Relaxed point defects in MgHgSeS (R3m)

Each is one defect in a periodic cell, named by the atoms that it adds and removes. Nearby atoms may have rearranged, and its site needn't be the most stable one. Unless it was free, the lattice is the bulk crystal's, which may come from another functional.

One Hg vacancy (Hg15Mg16S16Se16), relaxed in r2SCAN+rVV10:
63
Lattice="8.3446 -4.8178 -6.807 0 9.6355 -6.807 8.3446 4.8178 6.807" pbc="T T T"
Mg 8.345 4.809 -13.577
Hg 8.345 7.038 -10.452
Se 8.345 2.352 -9.381
Se 6.179 6.006 -9.407
Se 10.511 6.006 -9.407
Mg 6.255 -1.156 -6.781
Mg 10.434 -1.156 -6.781
Mg 8.345 2.49 -6.761
Mg 6.352 5.992 -6.784
Mg 10.337 5.992 -6.784
Mg 8.345 9.565 -6.793
Mg 4.202 2.324 -6.748
Mg 12.487 2.324 -6.748
S 8.345 -2.406 -6.2
S 4.187 4.779 -6.216
S 8.345 4.819 -6.162
S 12.503 4.779 -6.216
S 2.103 8.43 -6.153
S 6.23 8.415 -6.164
S 10.459 8.415 -6.164
S 14.586 8.43 -6.153
S 6.288 1.211 -6.077
S 10.401 1.211 -6.077
Hg 3.889 5.036 -3.767
Hg 12.8 5.036 -3.767
Hg 2.121 8.378 -3.562
Hg 6.488 8.438 -3.608
Hg 10.201 8.438 -3.608
Hg 14.568 8.378 -3.562
Hg 8.345 11.945 -3.465
Hg 6.413 1.386 -3.442
Hg 10.276 1.386 -3.442
Se 8.345 6.96 -2.662
Se 8.345 -0.174 -2.55
Se 4.255 0.109 -2.606
Se 12.434 0.109 -2.606
Se 2.133 3.54 -2.579
Se 14.556 3.54 -2.579
Se 7.132 3.792 -2.643
Se 9.558 3.792 -2.643
Se 6.135 10.86 -2.609
Se 10.554 10.86 -2.609
Se 4.284 7.228 -2.526
Se 12.405 7.228 -2.526
Mg 6.42 3.585 -0.071
Mg 10.269 3.585 -0.071
Mg 8.345 7.28 -0.135
Mg 4.184 0.007 -0.004
Mg 12.506 0.007 -0.004
Mg 6.252 10.854 -0.047
Mg 10.437 10.854 -0.047
S 4.239 2.465 0.512
S 12.451 2.465 0.512
S 6.295 5.999 0.588
S 10.394 5.999 0.588
S 8.345 9.657 0.615
S 8.345 2.305 0.761
Hg 4.113 2.55 3.052
Hg 12.576 2.55 3.052
Hg 6.275 5.916 3.107
Hg 10.414 5.916 3.107
Hg 8.345 9.568 3.192
Se 8.345 4.802 4.26

One S vacancy (Hg16Mg16S15Se16), relaxed in r2SCAN+rVV10:
63
Lattice="8.3446 -4.8178 -6.807 0 9.6355 -6.807 8.3446 4.8178 6.807" pbc="T T T"
Mg 8.345 4.818 -13.579
Se 8.345 2.454 -9.299
Se 6.297 6 -9.299
Se 10.392 6 -9.299
Mg 6.249 -1.204 -6.769
Mg 10.44 -1.204 -6.769
Mg 8.345 2.152 -6.755
Mg 4.195 2.422 -6.755
Mg 12.494 2.422 -6.755
Mg 2.082 6.014 -6.769
Mg 14.608 6.014 -6.769
Mg 6.036 6.151 -6.755
Mg 10.653 6.151 -6.755
Mg 4.177 9.644 -6.769
Mg 8.345 9.609 -6.755
Mg 12.512 9.644 -6.769
S 8.345 -2.412 -6.131
S 6.232 1.175 -6.05
S 10.457 1.175 -6.05
S 4.134 4.81 -6.05
S 12.555 4.81 -6.05
S 2.084 8.432 -6.131
S 14.605 8.432 -6.131
S 6.246 8.468 -6.05
S 10.443 8.468 -6.05
Hg 8.345 4.818 -4.967
Hg 8.345 -2.342 -3.59
Hg 2.144 8.398 -3.59
Hg 14.545 8.398 -3.59
Hg 6.208 1.334 -3.391
Hg 10.481 1.334 -3.391
Hg 4.26 4.709 -3.391
Hg 12.43 4.709 -3.391
Hg 6.396 8.41 -3.391
Hg 10.293 8.41 -3.391
Se 6.579 3.798 -2.724
Se 10.11 3.798 -2.724
Se 8.345 6.856 -2.724
Se 4.145 -0.021 -2.549
Se 8.345 0.018 -2.513
Se 12.544 -0.021 -2.549
Se 2.055 3.6 -2.549
Se 14.635 3.6 -2.549
Se 4.188 7.218 -2.513
Se 12.501 7.218 -2.513
Se 6.254 10.874 -2.549
Se 10.435 10.874 -2.549
Mg 6.29 3.632 -0.132
Mg 10.399 3.632 -0.132
Mg 8.345 7.19 -0.132
S 4.204 2.427 0.618
S 8.345 2.411 0.608
S 12.485 2.427 0.618
S 6.26 6.021 0.608
S 10.429 6.021 0.608
S 8.345 9.599 0.618
Hg 8.345 2.429 3.143
Hg 6.276 6.012 3.143
Hg 10.413 6.012 3.143
Hg 4.122 2.38 3.173
Hg 12.567 2.38 3.173
Hg 8.345 9.694 3.173
Se 8.345 4.818 4.26

One interstitial H atom (HHg12Mg12S12Se12, charge +1), loosely relaxed in r2SCAN+rVV10:
49
Lattice="-8.3446 2.4089 -6.807 -2.0862 -8.4311 -6.807 -10.4308 1.2044 6.807" pbc="T T T"
Hg -10.443 -3.548 -10.487
Se -12.522 -4.806 -9.46
Se -8.375 -4.809 -9.463
Mg -12.631 -4.735 -6.922
Mg -8.227 -4.728 -6.931
Mg -16.662 -4.822 -6.783
Mg -10.442 -1.186 -6.84
Mg -8.392 2.398 -6.763
S -10.429 -5.975 -6.423
S -14.588 -6.016 -6.172
S -6.249 -6.009 -6.233
S -16.711 -2.39 -6.24
S -12.533 -2.381 -6.226
S -8.346 -2.376 -6.23
S -10.464 1.199 -6.191
H -10.429 -5.939 -5.06
Hg -6.214 -5.916 -3.704
Hg -16.726 -2.383 -3.701
Hg -12.594 -2.371 -3.694
Hg -8.256 -2.409 -3.699
Hg -4.118 -2.337 -3.669
Hg -14.597 1.163 -3.673
Hg -10.422 1.2 -3.65
Hg -6.221 1.2 -3.674
Hg -14.589 -5.913 -3.632
Hg -10.413 -6.008 -2.665
Se -8.208 -7.277 -2.563
Se -6.217 -3.57 -2.591
Se -2.077 -3.583 -2.601
Se -14.643 -3.546 -2.578
Se -10.442 -3.456 -2.588
Se -16.67 -0.005 -2.579
Se -12.509 0.01 -2.585
Se -8.331 0.005 -2.629
Se -4.149 0.039 -2.592
Mg -8.347 -0.088 -0.085
Mg -14.588 -3.591 -0.006
Mg -10.45 -3.555 0
Mg -6.279 -3.595 -0.023
Mg -16.684 0.035 -0.007
Mg -12.542 0.02 -0.014
Mg -4.176 0.006 -0.024
S -12.512 -4.807 0.576
S -14.613 -1.186 0.6
S -10.444 -1.16 0.611
S -6.262 -1.192 0.596
S -16.692 2.441 0.585
Hg -10.372 -1.25 3.138
Se -10.531 1.145 4.267

One interstitial H atom (HHg24Mg24S24Se24, charge -1), relaxed in r2SCAN+rVV10:
97
Lattice="12.5169 7.2266 0 12.5169 -7.2266 0 -4.1723 4.8178 -13.6141" pbc="T T T"
S 8.17 7.308 -13.151
S 12.654 0.079 -13.142
S 16.671 7.031 -13.142
S 8.41 0.036 -13.021
S 2.062 3.5 -13.005
S 6.245 3.501 -13.015
S -2.016 3.644 -13.004
S 10.326 3.647 -13.012
S 12.419 7.269 -13.023
S 14.378 3.719 -12.901
S 18.958 3.716 -12.912
S 4.146 6.978 -12.918
Hg 4.163 -0.058 -10.656
Hg 12.53 0.017 -10.657
Hg 8.301 7.241 -10.665
Hg 8.339 -0.042 -10.463
Hg 6.23 3.6 -10.455
Hg 10.433 3.626 -10.454
Hg 12.508 7.203 -10.469
Hg -2.1 3.612 -10.444
Hg 2.101 3.604 -10.447
Hg 14.536 3.635 -10.372
Hg 18.818 3.624 -10.382
Hg 4.139 7.153 -10.39
Se 10.364 6.058 -9.457
Se 6.219 -1.169 -9.389
Se 10.478 -1.183 -9.438
Se 4.165 2.323 -9.437
Se 12.467 2.35 -9.384
Se -0.004 2.394 -9.397
Se 8.336 2.386 -9.425
Se 16.674 2.395 -9.434
Se 1.999 6.009 -9.389
Se 6.296 6.013 -9.419
Se 14.618 6.069 -9.386
Se 8.368 9.573 -9.386
Mg 10.42 -1.218 -6.868
Mg 4.162 2.391 -6.868
Mg 8.33 2.383 -6.87
Mg 16.668 2.397 -6.865
Mg 6.248 6.014 -6.863
Mg 10.42 6.02 -6.889
Mg 6.237 -1.209 -6.829
Mg 14.566 -1.215 -6.829
Mg -0.011 2.398 -6.839
Mg 12.483 2.387 -6.824
Mg 20.855 2.376 -6.826
Mg 14.596 6.027 -6.825
S 4.153 4.809 -6.259
S 8.338 4.801 -6.31
S 12.501 4.812 -6.251
S 8.331 -2.428 -6.246
S 12.49 -2.424 -6.203
S 2.079 1.206 -6.204
S 6.244 1.197 -6.216
S 10.402 1.178 -6.213
S 14.582 1.196 -6.22
S 18.751 1.191 -6.229
S 16.673 4.802 -6.215
S 10.429 8.411 -6.213
Hg 8.335 4.802 -3.77
Hg 8.339 -2.409 -3.691
Hg 16.682 -2.424 -3.701
Hg 6.242 1.21 -3.657
Hg 10.404 1.186 -3.65
Hg 14.602 1.193 -3.659
Hg 18.759 1.187 -3.665
Hg 22.939 1.171 -3.651
Hg 12.485 4.811 -3.689
Hg 12.489 -2.426 -3.642
Hg 2.079 1.202 -3.646
Hg 16.677 4.798 -3.65
Se 10.405 -3.641 -2.605
Se 14.6 -3.606 -2.604
Se 4.168 -0.014 -2.596
Se 8.318 -0.027 -2.591
Se 12.498 -0.008 -2.605
Se 16.67 -0.019 -2.598
Se 20.844 -0.041 -2.642
Se 6.259 3.626 -2.642
Se 10.397 3.614 -2.646
Se 14.572 3.614 -2.613
Se 18.771 3.596 -2.613
Se 12.521 7.212 -2.592
H 8.326 4.807 -0.405
Mg 20.839 -0.471 -0.078
Mg 6.63 3.832 -0.078
Mg 10.013 3.828 -0.082
Mg 10.411 -3.729 -0.028
Mg 14.674 -3.574 -0.028
Mg 8.325 -0.16 -0.008
Mg 4.241 0.038 -0.021
Mg 12.411 0.04 -0.029
Mg 0.107 0.052 -0.009
Mg 16.548 0.057 -0.013
Mg 18.762 3.5 -0.035
Mg 14.497 3.653 -0.034

One interstitial Cu atom (CuHg12Mg12S12Se12, charge +3), relaxed in r2SCAN+rVV10:
49
Lattice="-8.3446 2.4089 -6.807 -2.0862 -8.4311 -6.807 -10.4308 1.2044 6.807" pbc="T T T"
Mg -10.358 -6.002 -13.521
Hg -10.361 -3.701 -10.456
Se -8.294 -4.804 -9.362
Se -12.55 -4.744 -9.418
Mg -4.181 -4.858 -6.791
Mg -16.684 -4.823 -6.781
Mg -12.524 -4.818 -6.825
Mg -8.356 -4.835 -6.78
Mg -14.594 -1.212 -6.785
Mg -6.276 -1.219 -6.773
Mg -10.427 -1.249 -6.74
S -14.6 -6.052 -6.242
S -10.457 -6.047 -6.226
S -6.278 -6.038 -6.198
S -16.682 -2.418 -6.211
S -12.524 -2.428 -6.206
S -8.349 -2.439 -6.186
S -10.404 1.206 -6.201
Hg -4.298 -2.549 -3.773
Hg -6.345 -6.06 -3.68
Hg -14.575 -5.969 -3.748
Hg -10.311 -5.956 -3.731
Hg -8.388 -2.474 -3.662
Hg -16.63 -2.386 -3.699
Hg -12.555 -2.444 -3.685
Hg -14.606 1.175 -3.679
Hg -6.255 1.271 -3.627
Hg -10.377 1.23 -3.435
Se -8.41 -7.285 -2.569
Se -14.633 -3.662 -2.574
Se -6.316 -3.673 -2.572
Se -10.5 -3.649 -2.57
Se -2.102 -3.571 -2.572
Se -8.289 -0.071 -2.607
Se -4.132 -0.107 -2.576
Se -16.702 -0.03 -2.56
Se -12.535 -0.04 -2.637
Cu -2.049 -1.221 -1.798
Mg -10.419 -3.626 0.023
Mg -12.527 -0.022 -0.043
Mg -8.335 -0.021 -0.014
Mg -4.196 -0.002 0.06
S -12.508 -4.802 0.642
S -14.61 -1.233 0.551
S -10.439 -1.208 0.571
S -6.266 -1.221 0.606
S -16.653 2.382 0.655
Hg -10.306 -1.234 3.059
Se -10.461 1.165 4.269

One interstitial Cu atom (CuHg12Mg12S12Se12, charge +2, atomic moments summing to 0.8 μB), relaxed in r2SCAN+rVV10:
49
Lattice="-8.3446 2.4089 -6.807 -2.0862 -8.4311 -6.807 -10.4308 1.2044 6.807" pbc="T T T"
Hg -10.345 -3.637 -10.445
Se -8.276 -4.767 -9.371
Se -12.525 -4.695 -9.415
Mg -16.676 -4.802 -6.799
Mg -12.519 -4.791 -6.833
Mg -8.352 -4.815 -6.805
Mg -4.174 -4.826 -6.796
Mg -14.584 -1.191 -6.796
Mg -10.419 -1.215 -6.752
Mg -6.268 -1.201 -6.791
Mg -20.792 -4.771 -6.727
S -14.591 -6.026 -6.234
S -10.45 -6.029 -6.234
S -6.27 -6.011 -6.204
S -16.672 -2.397 -6.219
S -12.511 -2.4 -6.204
S -8.343 -2.417 -6.195
S -10.396 1.233 -6.192
Hg -6.328 -6.031 -3.679
Hg -14.557 -5.91 -3.731
Hg -10.281 -5.922 -3.737
Hg -8.367 -2.455 -3.666
Hg -4.28 -2.485 -3.747
Hg -16.615 -2.363 -3.704
Hg -12.519 -2.402 -3.678
Hg -14.577 1.195 -3.673
Hg -6.255 1.32 -3.65
Hg -10.339 1.263 -3.38
Se -8.387 -7.257 -2.574
Se -14.601 -3.604 -2.567
Se -10.472 -3.621 -2.567
Se -6.287 -3.638 -2.573
Se -2.079 -3.523 -2.565
Se -8.243 -0.055 -2.606
Se -16.666 -0.003 -2.562
Se -12.504 -0.003 -2.621
Se -4.12 -0.044 -2.572
Cu -2.04 -1.149 -1.791
Mg -10.413 -3.602 0.017
Mg -12.516 0 -0.039
Mg -8.324 -0.009 -0.024
Mg -4.185 0.021 0.05
S -12.502 -4.774 0.641
S -14.6 -1.203 0.566
S -10.426 -1.185 0.582
S -6.252 -1.201 0.606
S -16.65 2.406 0.634
Hg -10.278 -1.194 3.086
Se -10.433 1.216 4.266

One interstitial Cu atom (CuHg24Mg24S24Se24, charge +1), relaxed in r2SCAN+rVV10:
97
Lattice="12.5169 7.2266 0 12.5169 -7.2266 0 -4.1723 4.8178 -13.6141" pbc="T T T"
Mg 8.401 -2.375 -13.556
Mg 2.094 1.219 -13.594
Mg 6.269 1.217 -13.587
Mg 10.452 1.22 -13.597
Mg 14.617 1.218 -13.581
Mg 0.018 4.837 -13.598
Mg 4.184 4.828 -13.599
Mg 8.357 4.825 -13.597
Mg 12.528 4.833 -13.595
Mg 16.672 4.841 -13.571
Mg 6.268 8.416 -13.571
Mg 10.445 8.441 -13.58
S 4.178 0.02 -12.988
S 8.365 0.03 -12.978
S 12.531 0.014 -12.981
S -2.052 3.622 -12.972
S 2.099 3.628 -12.992
S 6.27 3.628 -12.993
S 10.446 3.628 -12.989
S 14.603 3.625 -12.979
S 18.795 3.631 -12.993
S 4.178 7.23 -12.983
S 8.361 7.229 -12.983
S 12.533 7.238 -12.981
Hg 4.155 0.041 -10.442
Hg 12.539 0.016 -10.431
Hg 8.404 0.053 -10.433
Hg 2.11 3.637 -10.441
Hg 6.283 3.63 -10.445
Hg 10.463 3.633 -10.438
Hg 14.59 3.641 -10.431
Hg -2.011 3.654 -10.425
Hg 4.186 7.202 -10.435
Hg 8.372 7.192 -10.435
Hg 12.54 7.244 -10.431
Hg 18.822 3.643 -10.184
Se 10.453 -1.179 -9.354
Se 6.279 -1.116 -9.377
Se 0.043 2.419 -9.36
Se 4.194 2.441 -9.377
Se 12.528 2.418 -9.358
Se 16.676 2.401 -9.386
Se 8.369 2.45 -9.366
Se 2.095 6.032 -9.361
Se 6.276 6.032 -9.363
Se 10.466 6.032 -9.357
Se 14.622 6.038 -9.362
Se 8.431 9.616 -9.376
Mg 6.277 -1.183 -6.806
Mg 10.443 -1.181 -6.793
Mg 14.618 -1.191 -6.799
Mg 0.01 2.434 -6.8
Mg 4.194 2.427 -6.821
Mg 8.353 2.421 -6.807
Mg 12.543 2.421 -6.796
Mg 16.709 2.415 -6.816
Mg 20.89 2.429 -6.807
Mg 6.269 6.033 -6.802
Mg 10.454 6.037 -6.794
Mg 14.632 6.022 -6.801
S 8.36 -2.39 -6.185
S 12.527 -2.387 -6.183
S 2.1 1.215 -6.213
S 6.269 1.222 -6.18
S 10.445 1.235 -6.183
S 14.628 1.216 -6.181
S 18.806 1.217 -6.194
S 4.186 4.828 -6.186
S 8.361 4.833 -6.199
S 12.539 4.831 -6.181
S 16.718 4.82 -6.189
S 10.451 8.442 -6.175
Hg 10.462 1.176 -3.653
Hg 2.263 1.331 -3.707
Hg 18.728 1.282 -3.664
Hg 8.257 4.738 -3.683
Hg 12.638 4.831 -3.654
Hg 8.385 -2.352 -3.639
Hg 12.506 -2.36 -3.644
Hg 16.69 -2.398 -3.648
Hg 6.252 1.193 -3.64
Hg 14.653 1.202 -3.641
Hg 22.954 1.269 -3.646
Hg 16.731 4.796 -3.646
Se 10.443 -3.583 -2.55
Se 14.591 -3.565 -2.558
Se 4.18 -0.024 -2.561
Se 12.55 0.04 -2.559
Se 16.733 -0.003 -2.557
Se 20.872 -0.033 -2.551
Se 8.361 0.051 -2.561
Se 18.833 3.644 -2.555
Se 6.221 3.593 -2.541
Se 14.654 3.601 -2.544
Se 10.449 3.681 -2.55
Se 12.58 7.274 -2.541
Cu 10.511 6.119 -1.767

One interstitial Cl atom (ClHg12Mg12S12Se12, charge -1), relaxed in r2SCAN+rVV10:
49
Lattice="-8.3446 2.4089 -6.807 -2.0862 -8.4311 -6.807 -10.4308 1.2044 6.807" pbc="T T T"
Hg -10.45 -3.629 -10.513
Se -8.412 -4.855 -9.465
Se -12.476 -4.831 -9.314
Cl -6.281 -3.628 -7.4
Mg -16.712 -4.884 -6.787
Mg -12.458 -4.793 -6.763
Mg -4.293 -4.769 -6.775
Mg -6.276 -1.336 -6.775
Mg -10.545 -1.157 -6.773
Mg -8.259 -4.769 -6.743
S -16.773 -2.456 -6.26
S -14.558 -5.966 -6.191
S -12.601 -2.388 -6.215
S -10.417 1.213 -6.162
S -10.378 -5.992 -6.135
S -6.283 -6.305 -5.989
S -8.599 -2.29 -5.99
Hg -16.689 -2.409 -3.702
Hg -12.485 -2.39 -3.676
Hg -14.569 1.229 -3.681
Hg -6.277 1.198 -3.705
Hg -14.596 -6.021 -3.635
Hg -10.407 -6.005 -3.583
Hg -4.031 -2.329 -3.558
Hg -10.408 1.215 -3.61
Hg -6.236 -6.043 -3.5
Hg -8.346 -2.381 -3.501
Se -14.549 -3.618 -2.659
Se -16.659 0.048 -2.659
Se -6.205 -3.585 -2.605
Se -12.505 0.008 -2.581
Se -8.363 -7.259 -2.529
Se -2.039 -3.667 -2.532
Se -10.467 -3.609 -2.53
Se -8.333 0.041 -2.508
Se -4.193 0.065 -2.533
Mg -6.354 -3.67 -0.055
Mg -10.499 -3.599 0.018
Mg -4.189 -0.124 0.034
Mg -8.295 0.039 0.043
Mg -0.006 -0.004 -0.01
Mg -12.381 0.079 0
S -12.595 -4.803 0.572
S -6.284 -1.288 0.589
S -10.36 -1.192 0.618
S -16.715 2.332 0.573
S -14.353 -1.062 0.748
Hg -10.421 -1.203 3.176
Se -10.44 1.197 4.232

One interstitial Cl atom (ClHg12Mg12S12Se12, charge +1), relaxed in r2SCAN+rVV10:
49
Lattice="-8.3446 2.4089 -6.807 -2.0862 -8.4311 -6.807 -10.4308 1.2044 6.807" pbc="T T T"
Hg -10.511 -3.771 -10.401
Se -8.187 -4.669 -9.563
Se -16.459 -5.044 -9.315
Se -12.521 -4.955 -9.251
Mg -7.942 -4.559 -7.029
Cl -10.03 -5.763 -6.879
Mg -16.655 -4.81 -6.755
Mg -10.406 -1.201 -6.83
Mg -12.453 -4.961 -6.528
S -12.487 -2.464 -6.269
S -16.621 -2.375 -6.277
S -10.367 1.244 -6.324
S -14.642 -6.073 -6.196
S -6.152 -6.022 -6.203
S -8.282 -2.294 -6.164
S -11.448 -6.623 -4.628
Hg -4.252 -2.477 -3.8
Hg -12.679 -2.415 -3.774
Hg -16.468 -2.3 -3.753
Hg -14.705 1.068 -3.783
Hg -10.453 1.195 -3.782
Hg -14.915 -6.132 -3.691
Hg -6.08 -6.075 -3.653
Hg -8.246 -2.193 -3.595
Hg -6.386 1.295 -3.539
Hg -9.686 -5.59 -2.923
Se -6.312 -3.665 -2.655
Se -12.554 -0.016 -2.691
Se -14.595 -3.742 -2.619
Se -2.271 -3.721 -2.58
Se -4.361 -0.127 -2.591
Se -16.776 0.045 -2.599
Se -10.493 -3.291 -2.521
Se -8.45 0.109 -2.439
Mg -12.421 -7.184 -0.086
Mg -14.506 -3.635 -0.05
Mg -6.206 -3.589 -0.096
Mg -12.531 -0.014 -0.099
Mg -10.404 -3.606 0.034
Mg -4.162 0.013 -0.039
Mg -16.653 0.106 -0.024
Mg -8.442 0.124 0.267
S -14.613 -1.214 0.498
S -6.293 -1.157 0.532
S -12.466 -4.84 0.624
S -10.492 -1.234 0.597
S -16.672 2.471 0.653
Hg -10.65 -1.491 3.088
Se -10.561 1.088 3.948

One interstitial Zn atom (Hg12Mg12S12Se12Zn, charge +2), relaxed in r2SCAN+rVV10:
49
Lattice="-8.3446 2.4089 -6.807 -2.0862 -8.4311 -6.807 -10.4308 1.2044 6.807" pbc="T T T"
Hg -10.334 -3.748 -10.475
Se -8.245 -4.758 -9.366
Se -12.547 -4.644 -9.402
Mg -20.791 -4.774 -6.759
Mg -16.696 -4.822 -6.795
Mg -12.545 -4.787 -6.821
Mg -8.382 -4.837 -6.807
Mg -4.212 -4.84 -6.779
Mg -10.453 -1.258 -6.77
Mg -6.297 -1.222 -6.775
S -10.479 -6.048 -6.251
S -10.415 1.215 -6.259
S -14.607 -6.039 -6.241
S -6.303 -6.029 -6.202
S -16.707 -2.416 -6.222
S -12.549 -2.404 -6.195
S -8.373 -2.44 -6.203
Hg -10.246 -5.916 -3.767
Hg -6.397 -6.04 -3.684
Hg -14.564 -5.843 -3.75
Hg -8.427 -2.521 -3.685
Hg -4.343 -2.508 -3.729
Hg -12.521 -2.39 -3.68
Hg -16.579 -2.342 -3.724
Hg -14.589 1.194 -3.679
Hg -6.331 1.356 -3.66
Hg -10.323 1.271 -3.025
Se -8.412 -7.281 -2.56
Se -6.332 -3.657 -2.568
Se -10.511 -3.643 -2.563
Se -2.092 -3.558 -2.587
Se -8.215 -0.114 -2.595
Se -12.532 -0.008 -2.587
Se -4.128 -0.033 -2.589
Se -14.601 -3.58 -2.544
Se -16.658 -0.012 -2.541
Zn -2.038 -1.177 -1.83
Mg -10.44 -3.613 0.008
Mg -6.279 -3.622 -0.002
Mg -12.561 -0.024 -0.01
Mg -8.335 -0.037 -0.014
Mg -4.231 0.011 0.036
S -12.526 -4.786 0.634
S -14.636 -1.222 0.584
S -10.449 -1.197 0.567
S -6.272 -1.23 0.613
S -16.668 2.389 0.639
Hg -10.256 -1.259 3.059
Se -10.431 1.205 4.231

One interstitial Zn atom (Hg12Mg12S12Se12Zn), relaxed in r2SCAN+rVV10:
49
Lattice="-8.3446 2.4089 -6.807 -2.0862 -8.4311 -6.807 -10.4308 1.2044 6.807" pbc="T T T"
Mg -10.379 -6 -13.5
Hg -10.421 -3.477 -10.487
Se -8.438 -4.873 -9.417
Se -12.497 -4.726 -9.435
Mg -16.676 -4.786 -6.907
Mg -12.453 -4.71 -6.879
Mg -8.316 -4.804 -6.848
Mg -14.569 -1.189 -6.784
Mg -10.413 -1.14 -6.738
S -14.544 -5.855 -6.372
S -10.411 -6.016 -6.281
S -6.255 -6.027 -6.214
S -16.676 -2.404 -6.248
S -8.346 -2.408 -6.212
S -12.485 -2.345 -6.149
S -10.37 1.236 -6.054
Hg -10.49 -6.061 -3.765
Hg -14.495 -5.853 -3.777
Hg -6.333 -6.151 -3.675
Hg -4.541 -2.611 -3.717
Hg -16.838 -2.512 -3.742
Hg -8.499 -2.414 -3.674
Hg -6.133 1.141 -3.671
Hg -12.566 -2.297 -3.6
Hg -14.525 1.101 -3.588
Hg -10.407 1.218 -3.449
Se -8.448 -7.283 -2.652
Se -10.534 -3.683 -2.651
Se -14.68 -3.576 -2.62
Se -16.68 -0.111 -2.611
Se -8.255 -0.034 -2.626
Se -6.47 -3.737 -2.538
Se -2.169 -3.54 -2.491
Se -4.153 -0.114 -2.478
Se -12.492 0.004 -2.379
Mg -10.394 -3.622 -0.098
Mg -8.217 -0.008 -0.069
Mg -14.609 -3.64 -0.044
Mg -16.71 0.001 -0.038
Mg -4.108 -0.023 0.08
Mg -12.434 0.047 0.298
S -10.258 -1.243 0.451
S -12.488 -4.769 0.597
S -14.663 -1.246 0.563
S -16.626 2.402 0.602
S -6.186 -1.217 0.667
Hg -10.208 -1.205 3.042
Zn -12.592 -0.05 3.073
Se -10.398 1.215 4.361

One interstitial O atom (Hg24Mg24OS24Se24, charge -2), relaxed in r2SCAN+rVV10:
97
Lattice="12.5169 7.2266 0 12.5169 -7.2266 0 -4.1723 4.8178 -13.6141" pbc="T T T"
Mg 4.157 4.6 -13.601
Mg -4.004 4.906 -13.603
Mg 12.328 4.905 -13.608
S 12.659 0.078 -13.134
S 16.675 7.025 -13.127
S 8.169 7.306 -13.125
S 8.439 0.062 -12.988
S 2.061 3.465 -12.993
S 6.256 3.464 -12.996
S -1.976 3.653 -12.996
S 10.297 3.66 -12.991
S 12.393 7.29 -12.998
S 14.299 3.77 -12.888
S 19.053 3.77 -12.904
S 4.156 6.877 -12.887
Hg 4.154 -0.065 -10.657
Hg 12.523 0.014 -10.661
Hg 8.297 7.211 -10.658
Hg 8.325 -0.022 -10.414
Hg -2.097 3.589 -10.427
Hg 2.135 3.646 -10.429
Hg 6.244 3.63 -10.435
Hg 10.459 3.634 -10.427
Hg 14.564 3.621 -10.419
Hg 18.848 3.631 -10.43
Hg 4.168 7.17 -10.414
Hg 12.519 7.184 -10.431
Se 6.208 -1.177 -9.373
Se 10.474 -1.198 -9.432
Se 4.177 2.322 -9.433
Se 12.492 2.345 -9.367
Se 0.027 2.397 -9.402
Se 8.346 2.411 -9.382
Se 16.697 2.406 -9.438
Se 2.009 6.039 -9.369
Se 6.303 6.02 -9.358
Se 10.365 6.06 -9.413
Se 14.63 6.054 -9.362
Se 8.37 9.558 -9.373
Mg 10.418 -1.239 -6.871
Mg 0.011 2.396 -6.852
Mg 4.168 2.39 -6.865
Mg 16.659 2.393 -6.884
Mg 6.24 -1.225 -6.823
Mg 14.562 -1.207 -6.82
Mg 12.49 2.382 -6.817
Mg 20.855 2.369 -6.821
Mg 8.332 2.454 -6.818
Mg 6.317 5.971 -6.798
Mg 10.371 5.984 -6.835
Mg 14.61 6.035 -6.817
S 4.154 4.814 -6.276
S 12.51 4.817 -6.264
S 8.332 -2.441 -6.212
S 12.495 -2.431 -6.183
S 2.094 1.208 -6.175
S 6.254 1.186 -6.235
S 10.398 1.165 -6.237
S 14.585 1.2 -6.185
S 18.742 1.183 -6.247
S 16.674 4.795 -6.196
S 10.446 8.41 -6.235
S 8.349 4.798 -6.097
Hg 16.687 -2.397 -3.735
Hg 6.278 1.199 -3.696
Hg 10.394 1.168 -3.701
Hg 18.747 1.179 -3.704
Hg 22.99 1.177 -3.695
Hg 12.492 4.839 -3.721
Hg 8.337 -2.431 -3.644
Hg 12.494 -2.417 -3.62
Hg 2.116 1.228 -3.604
Hg 14.6 1.215 -3.61
Hg 16.678 4.794 -3.627
Hg 8.343 4.811 -3.293
Se 10.424 -3.647 -2.587
Se 14.611 -3.58 -2.586
Se 4.199 -0.02 -2.592
Se 8.328 -0.03 -2.579
Se 12.493 -0.004 -2.588
Se 16.673 -0.014 -2.586
Se 20.863 0.099 -2.643
Se 10.513 3.543 -2.64
Se 6.157 3.565 -2.639
Se 14.57 3.635 -2.587
Se 18.76 3.579 -2.59
Se 12.547 7.221 -2.582
O 8.33 4.804 -0.466
Mg 20.846 -0.562 -0.085
Mg 6.717 3.875 -0.075
Mg 9.94 3.872 -0.078
Mg 10.423 -3.761 -0.007
Mg 14.693 -3.554 -0.004
Mg 4.274 0.041 -0.012
Mg 12.387 0.047 -0.007
Mg 18.757 3.469 -0.006
Mg 14.478 3.67 -0.008
